Relaxed surfaces of SbSc5Te4 (R-3m)

Miller indices refer to the conventional cell with roughly a = 4.1 Å, c = 50.5 Å. A slab's termination, or an adsorbate's site, needn't be the most stable one. Unless it was free, the lattice is the bulk crystal's, which may come from another functional.

A (01-12) slab with Sc4Te6 beyond the crystal's formula (Sb2Sc14Te14), relaxed in r2SCAN+rVV10:
30
Lattice="4.1382 0 0 0 17.2827 0 0 0 27.4419" pbc="T T F"
Te 0 9.476 7.538
Sc 2.069 7.678 8.659
Sc 2.069 10.906 9.124
Te 0 5.772 9.313
Te 2.069 2.155 10.04
Te 0 12.586 10.237
Sc 0 0.368 11.17
Te 2.069 8.961 11.172
Sc 0 3.69 11.417
Sb 2.069 15.791 11.816
Sc 0 7.074 11.957
Sc 0 10.6 12.364
Te 2.069 5.231 12.903
Sc 0 14.119 12.861
Te 0 1.709 13.673
Te 2.069 12.106 13.769
Te 0 8.583 14.539
Sc 2.069 16.979 14.581
Sc 2.069 3.214 15.078
Sc 2.069 6.741 15.485
Sb 0 15.307 15.626
Sc 2.069 10.125 16.025
Te 0 4.854 16.27
Sc 2.069 13.446 16.272
Te 2.069 1.229 17.205
Te 0 11.66 17.402
Te 2.069 8.043 18.129
Sc 0 2.909 18.318
Sc 0 6.137 18.783
Te 2.069 4.339 19.904

A (01-12) slab with SbScTe2 beyond the crystal's formula (Sb4Sc16Te14), relaxed in r2SCAN+rVV10:
34
Lattice="4.1382 0 0 0 17.2827 0 0 0 29.3382" pbc="T T F"
Te 0 2.654 7.572
Sc 2.069 0.792 8.684
Sc 2.069 4.079 9.122
Sb 0 16.191 9.285
Te 0 5.756 10.226
Sc 2.069 14.567 10.538
Te 0 12.589 11.129
Te 2.069 2.155 11.198
Te 2.069 8.991 11.815
Sc 0 0.219 12.006
Sc 0 3.825 12.441
Sc 0 7.186 12.786
Sb 2.069 15.829 13.038
Sc 0 10.483 13.207
Sc 0 13.944 13.727
Te 2.069 5.322 13.888
Te 0 1.783 14.616
Te 2.069 12.032 14.722
Te 0 8.492 15.45
Sc 2.069 17.154 15.611
Sc 2.069 3.332 16.131
Sb 0 15.269 16.3
Sc 2.069 6.629 16.553
Sc 2.069 9.99 16.897
Sc 2.069 13.595 17.333
Te 0 4.823 17.523
Te 0 11.66 18.141
Te 2.069 1.225 18.209
Sc 0 16.531 18.8
Te 2.069 8.058 19.112
Sb 2.069 14.906 20.053
Sc 0 9.736 20.216
Sc 0 13.023 20.654
Te 2.069 11.16 21.766

A (01-12) slab with Sc10Te14 beyond the crystal's formula (Sb4Sc30Te30), relaxed in r2SCAN+rVV10:
64
Lattice="8.2765 0 0 0 17.2827 0 0 0 28.8571" pbc="T T F"
Te 0.015 13.784 7.67
Te 2.088 9.894 8.167
Te 6.184 9.897 8.168
Sc 4.136 8.139 9.344
Sc 8.274 8.166 9.301
Sc -0.001 11.566 9.43
Sc 4.133 11.318 9.691
Te 2.046 6.256 10.01
Te 6.227 6.253 10.004
Sc 8.274 14.645 10.211
Te 8.273 2.649 10.74
Te 4.139 2.686 10.718
Te 2.149 13.007 11.019
Te 6.118 13.012 11.003
Te 4.138 9.467 11.838
Te 8.275 9.554 11.757
Sc 2.117 0.89 11.855
Sc 6.158 0.894 11.867
Sc 2.063 4.211 12.112
Sc 6.211 4.209 12.115
Sb 4.138 16.262 12.506
Sb 8.275 16.329 12.55
Sc 2.038 7.612 12.634
Sc 6.237 7.606 12.627
Sc 2.084 11.034 13.148
Sc 6.191 11.049 13.133
Te 4.142 5.78 13.586
Te 8.271 5.764 13.6
Sc 2.07 14.595 13.617
Sc 6.207 14.587 13.608
Te 2.068 2.215 14.348
Te 6.208 2.228 14.367
Te 4.139 12.59 14.51
Te 8.275 12.577 14.49
Sc 0 0.219 15.249
Sc 4.137 0.21 15.24
Te 2.065 9.026 15.272
Te 6.213 9.041 15.257
Sc 0.016 3.756 15.724
Sc 4.123 3.772 15.709
Sc 4.17 7.193 16.223
Sc 8.247 7.199 16.23
Sb 6.208 15.76 16.307
Sb 2.069 15.826 16.351
Sc 4.144 10.595 16.746
Sc 8.273 10.596 16.742
Te 2.07 5.338 17.019
Sc 0.049 13.912 16.991
Sc 4.091 13.916 17.002
Te 6.209 5.252 17.1
Te 4.059 1.799 17.838
Te 0.089 1.794 17.854
Te 2.069 12.12 18.14
Te 6.211 12.156 18.117
Sc 6.21 0.16 18.646
Te 4.161 8.549 18.847
Te 8.257 8.552 18.853
Sc 2.074 3.488 19.166
Sc 6.208 3.239 19.427
Sc 2.071 6.666 19.513
Sc 6.21 6.64 19.556
Te 0.024 4.909 20.689
Te 4.119 4.911 20.69
Te 6.192 1.021 21.188

A (01-12) slab with Sc6Te12 beyond the crystal's formula (Sb4Sc26Te28), relaxed in r2SCAN+rVV10:
58
Lattice="8.2765 0 0 0 17.2827 0 0 0 27.4419" pbc="T T F"
Te 4.231 9.59 7.536
Te 8.184 9.591 7.536
Sc 6.211 7.644 8.611
Sc 2.071 10.796 8.973
Sc 6.207 10.99 9.02
Te 4.143 5.847 9.366
Te -0.001 5.851 9.367
Te 6.205 2.144 10.028
Te 2.072 2.152 10.035
Te 0.05 12.562 10.249
Te 4.089 12.567 10.246
Te 2.069 8.902 11.027
Te 6.208 9 11.123
Sc -0.001 0.369 11.154
Sc 4.139 0.385 11.194
Sc 4.149 3.772 11.32
Sc 8.266 3.774 11.315
Sb 2.07 15.8 11.846
Sb 6.207 15.794 11.833
Sc 0.001 7.084 11.937
Sc 4.137 7.079 11.923
Sc 0.073 10.558 12.339
Sc 4.065 10.561 12.331
Sc 4.141 14.088 12.842
Sc 8.274 14.086 12.839
Te 2.065 5.231 12.906
Te 6.212 5.236 12.922
Te 8.273 1.729 13.639
Te 4.141 1.77 13.681
Te 6.204 12.044 13.761
Te 2.072 12.085 13.803
Te 0.004 8.583 14.536
Te 4.134 8.579 14.52
Sc 2.071 17.012 14.603
Sc 6.205 17.009 14.6
Sc 1.996 3.256 15.103
Sc 6.28 3.254 15.111
Sc 2.068 6.73 15.505
Sc 6.208 6.736 15.518
Sb 4.139 15.304 15.609
Sb 8.275 15.297 15.595
Sc 2.08 10.041 16.126
Sc 6.197 10.043 16.122
Sc 6.206 13.43 16.248
Te 4.137 4.815 16.319
Sc 2.07 13.445 16.288
Te 0.001 4.913 16.415
Te 6.257 1.247 17.196
Te 2.019 1.252 17.193
Te 4.141 11.671 17.414
Te 8.274 11.662 17.407
Te 2.07 7.963 18.075
Te 6.203 7.967 18.076
Sc 4.139 2.825 18.422
Sc 8.275 3.019 18.468
Sc 4.134 6.17 18.83
Te 2.161 4.224 19.906
Te 6.115 4.225 19.906

A (01-12) slab with Sc4Te8 beyond the crystal's formula (Sb6Sc34Te32), relaxed in r2SCAN+rVV10:
72
Lattice="4.1382 0 0 0 34.5654 0 0 0 30.9913" pbc="T T F"
Te 0 9.552 7.602
Sc 2.069 7.747 8.715
Sc 2.069 10.96 9.195
Te 0 5.818 9.302
Te 2.069 2.206 9.997
Te 2.069 19.545 10.058
Te 0 12.606 10.334
Te 0 29.839 10.301
Te 2.069 26.131 10.885
Sc 0 0.41 11.119
Te 2.069 9.016 11.244
Sc 0 17.701 11.204
Sc 0 3.732 11.373
Sc 0 20.906 11.59
Sb 2.069 33.106 11.723
Sb 2.069 15.845 11.828
Sc 0 7.086 11.944
Sc 0 24.466 12.042
Sc 0 27.875 12.129
Sc 0 10.645 12.517
Sc 0 31.311 12.644
Te 2.069 5.23 12.907
Sc 0 14.17 12.894
Te 2.069 22.554 12.882
Te 0 1.762 13.639
Te 0 18.998 13.739
Te 2.069 29.323 13.78
Te 2.069 12.217 13.891
Sc 2.069 34.289 14.435
Te 0 25.822 14.531
Te 0 8.505 14.553
Sc 2.069 17.035 14.576
Sc 2.069 20.576 15.023
Sc 2.069 3.241 15.103
Sb 0 32.544 15.391
Sc 2.069 6.66 15.496
Sc 2.069 23.942 15.496
Sb 0 15.341 15.6
Sc 2.069 10.078 15.889
Sc 2.069 27.309 15.969
Te 0 4.814 16.439
Sc 2.069 30.849 16.416
Te 0 22.063 16.46
Sc 2.069 13.595 16.557
Te 2.069 1.102 17.1
Te 2.069 18.562 17.211
Te 0 28.887 17.252
Te 0 11.558 17.352
Te 2.069 8.089 18.085
Te 2.069 25.331 18.109
Sc 0 33.714 18.097
Sc 0 16.574 18.348
Sc 0 2.674 18.475
Sc 0 20.009 18.862
Sc 0 23.418 18.949
Sc 0 6.233 19.048
Sb 2.069 32.04 19.163
Sb 2.069 14.779 19.268
Sc 0 26.979 19.401
Sc 0 9.587 19.619
Te 2.069 4.303 19.748
Sc 0 30.183 19.787
Sc 0 12.909 19.872
Te 2.069 21.753 20.107
Te 0 0.713 20.658
Te 0 18.045 20.69
Te 2.069 28.339 20.934
Te 2.069 11.114 20.994
Te 0 7.501 21.69
Sc 2.069 2.36 21.797
Sc 2.069 5.573 22.276
Te 0 3.767 23.389

A (01-12) slab with Sc4Te8 beyond the crystal's formula (Sb6Sc34Te32), relaxed in r2SCAN+rVV10:
72
Lattice="4.1382 0 0 0 34.5654 0 0 0 29.3382" pbc="T T F"
Te 0 2.776 7.489
Te 2.069 30.378 7.784
Te 0 9.484 8.423
Te 0 26.651 8.4
Sc 2.069 0.902 8.598
Sc 2.069 4.118 9.034
Sb 0 33.621 9.212
Sc 2.069 7.732 9.515
Sc 2.069 24.945 9.572
Sc 2.069 28.407 9.604
Sc 2.069 10.898 10.046
Sc 2.069 31.824 10.14
Te 0 23.057 10.241
Te 0 5.775 10.307
Te 2.069 19.492 10.938
Te 2.069 2.182 11.15
Te 0 12.554 11.165
Te 0 29.853 11.273
Sc 0 0.184 11.95
Sc 0 17.69 12.043
Te 2.069 26.369 12
Te 2.069 8.964 12.099
Sc 0 21.023 12.335
Sc 0 3.736 12.48
Sb 2.069 15.81 12.668
Sc 0 7.1 12.916
Sc 0 24.442 12.863
Sb 2.069 33.017 12.908
Sc 0 10.626 13.362
Sc 0 27.834 13.425
Sc 0 14.146 13.743
Te 2.069 22.585 13.824
Te 2.069 5.26 13.868
Sc 0 31.324 13.944
Te 0 19.034 14.544
Te 0 1.631 14.583
Te 2.069 12.183 14.755
Te 2.069 29.346 14.794
Sc 2.069 17.056 15.394
Te 0 8.554 15.47
Te 0 25.795 15.514
Sc 2.069 34.234 15.595
Sc 2.069 20.546 15.913
Sc 2.069 3.189 15.976
Sc 2.069 6.715 16.422
Sb 0 15.363 16.43
Sc 2.069 23.938 16.475
Sb 0 32.57 16.671
Sc 2.069 10.079 16.858
Sc 2.069 27.357 17.004
Te 0 4.85 17.239
Te 0 22.011 17.338
Sc 2.069 30.69 17.296
Sc 2.069 13.63 17.388
Te 2.069 18.527 18.065
Te 2.069 1.261 18.173
Te 0 11.633 18.188
Te 0 28.888 18.401
Te 2.069 8.04 19.031
Te 2.069 25.324 19.097
Sc 0 16.556 19.198
Sc 0 2.917 19.293
Sc 0 19.973 19.734
Sc 0 6.082 19.823
Sc 0 23.435 19.767
Sb 2.069 14.759 20.126
Sc 0 9.697 20.304
Sc 0 12.913 20.74
Te 2.069 4.331 20.915
Te 2.069 21.729 20.938
Te 0 18.002 21.554
Te 2.069 11.039 21.85
